Relaxed structures from a DFT study of an O vacancy holding one H in amorphous In-Ga-Zn oxide (In:Ga:Zn = 1:4:1)

They can include metastable forms and reference structures, such as a clean host or a free molecule. Learned potentials proposed many of the starting structures, and made any amorphous part.

A periodic cell (Ga48HIn12O101Zn12, charge +1), relaxed in HSE06:
174
Lattice="13.0809 0 0 0 13.0809 0 0 0 13.0809" pbc="T T T"
Ga 0.483 5.758 0.035
O 4.417 8.393 0.068
Ga 1.293 10.93 0.169
O 1.96 12.641 0.242
O 9.346 8.501 0.633
O 9.085 1.873 0.706
O 1.444 7.122 0.785
O 3.541 3.66 0.951
O 0.039 1.802 1.107
Ga 5.048 4.705 1.079
O 4.565 11.241 1.141
O 7.908 12.753 1.187
In 6.902 1.825 1.365
O 11.894 8.432 1.406
Zn 6.448 11.501 1.351
O 9.239 5.19 1.577
O 12.458 5.76 1.596
Ga 11.282 12.013 1.583
Ga 1.119 0.38 1.678
O 6.537 3.912 1.676
Ga 4.974 7.966 1.727
O 1.864 9.978 1.682
O 13.071 11.781 1.668
O 6.777 8.272 1.839
O 4.576 6.185 2.122
O 2.872 1.199 2.154
Ga 0.315 7.375 2.23
Ga 10.27 8.929 2.184
Ga 10.93 5.002 2.271
Ga 9.817 1.861 2.404
Ga 2.764 3.015 2.448
Ga 3.477 10.541 2.43
O 10.341 10.715 2.5
O 10.52 0.227 2.639
O 11.121 3.146 2.572
O 5.686 0.762 2.702
O 1.133 3.702 2.829
Zn 8.872 12.026 2.782
Ga 12.826 2.533 3.027
Zn 7.875 4.302 2.972
O 4.266 8.985 3.12
Zn 0.454 10.289 3.055
O 8.213 2.252 3.182
Ga 4.023 0.328 3.403
O 0.472 0.863 3.411
Ga 7.467 8.893 3.392
O 7.302 10.763 3.357
O 9.192 8.258 3.516
Ga 3.525 5.807 3.603
O 1.796 6.444 3.561
O 0.156 8.437 3.728
O 3.25 11.802 3.691
O 3.625 3.935 3.856
O 10.864 5.588 4.021
Zn 6.817 1.27 4.274
Zn 1.036 4.734 4.498
Zn 9.285 6.635 4.593
O 8.255 4.956 4.72
O 0.063 11.211 4.73
O 8.554 12.792 4.679
O 6.158 3.019 4.925
O 12.659 3.396 4.908
Ga 0.234 13.018 4.945
O 3.799 1.249 5.035
O 6.637 8.509 5.003
O 4.388 6.516 5.053
Ga 1.105 7.605 5.115
Ga 7.194 11.487 5.075
In 4.491 8.623 5.18
O 5.901 12.72 5.21
O 11.628 0.657 5.411
Ga 4.385 2.957 5.416
Ga 11.218 4.496 5.45
Ga 10.025 0.015 5.629
O 2.51 8.639 5.778
Ga 7.241 4.074 5.952
O 0.98 5.964 5.975
O 9.048 7.456 6.349
Ga 0.227 10.331 6.332
O 1.066 0.763 6.36
Ga 4.767 0.328 6.47
O 7.841 10.504 6.49
O 10.61 3.185 6.606
O 3.539 4.12 6.63
Ga 7.644 8.622 6.574
Ga 4.451 5.733 6.703
O 11.514 5.836 6.728
O 0.155 8.54 6.727
In 12.572 2.206 6.783
O 6.226 5.295 6.914
O 4.818 9.735 6.951
O 1.625 11.217 7.092
O 5.109 1.951 7.235
O 9.803 12.488 7.311
O 7.821 3.052 7.412
Ga 3.349 10.679 7.487
O 11.963 10.725 7.548
Ga 0.14 5.605 7.642
Ga 10.166 6.68 7.625
O 3.711 12.484 7.603
Zn 2.057 8.177 7.68
O 0.554 3.781 7.76
Ga 8.212 11.727 7.905
Ga 1.851 12.978 7.852
O 6.956 12.997 7.878
O 4.038 6.92 8.012
Ga 6.702 1.718 8.165
Ga 9.598 3.329 8.181
O 6.946 8.012 8.173
O 12.192 0.818 8.3
In 2.521 3.363 8.282
Ga 11.395 12.243 8.287
O 9.18 5.302 8.38
Zn 12.096 8.957 8.4
In 7.242 5.979 8.56
O 1.57 6.545 8.634
H 9.492 1.738 8.708
O 10.356 8.153 8.721
O 2.09 1.475 8.858
In 5.056 8.721 8.923
O 2.891 9.572 8.938
O 12.267 6.17 9.249
O 8.617 10.623 9.291
O 10.813 3.492 9.665
Ga 3.24 6.296 9.703
O 1.56 12.208 9.749
O 0.369 8.95 9.798
O 3.237 4.43 9.897
In 11.264 1.45 10.048
O 6.447 1.91 9.961
Ga 9.413 9.055 9.986
O 11.103 12.287 10.08
Ga 0.529 7.132 10.211
O 6.614 5.151 10.26
O 5.414 10.208 10.304
Ga 1.522 10.366 10.309
O 4.726 7.269 10.45
Ga 1.617 0.856 10.553
In 11.171 5.179 10.732
In 7.287 10.713 10.928
O 2.117 6.804 11.146
O 8.03 8.705 11.117
O 0.005 1.578 11.159
Zn 6.782 3.418 11.178
O 10.766 9.525 11.19
Ga 6.209 0.643 11.296
O 7.745 12.662 11.438
O 9.845 1.326 11.503
Ga 5.829 6.279 11.48
Ga 11.452 11.224 11.497
O 2.811 1.733 11.669
O 9.916 6.391 11.846
O 12.558 6.64 11.808
O 4.906 12.556 11.814
In 3.119 3.767 11.925
O 2.496 10.025 11.915
O 0.103 10.834 11.855
O 8.444 4.052 12.033
O 4.855 4.978 12.343
In 4.594 10.388 12.252
Ga 9.772 2.892 12.403
O 6.166 2.009 12.543
O 11.421 3.717 12.454
O 1.086 4.166 12.457
Ga 13.002 2.709 12.618
Zn 2.631 8.001 12.585
In 11.07 7.988 12.579
Ga 9.027 0.09 12.708
O 7.1 6.699 12.78
Zn 3.613 0.386 12.857
Ga 8.635 5.635 12.944
O 6.772 10.184 12.929
O 10.555 12.05 12.944
Ga 7.624 8.526 13.071
